Relaxed crystal structures

CoGaAl (Pmmm), relaxed in r2SCAN:
{"group": "Pmmm", "cell": {"a": 2.633, "b": 4.062, "c": 4.094}, "sites": [["Co", "1a", 0, 0, 0], ["Ga", "1f", 0.5, 0.5, 0], ["Al", "1d", 0.5, 0, 0.5]]}
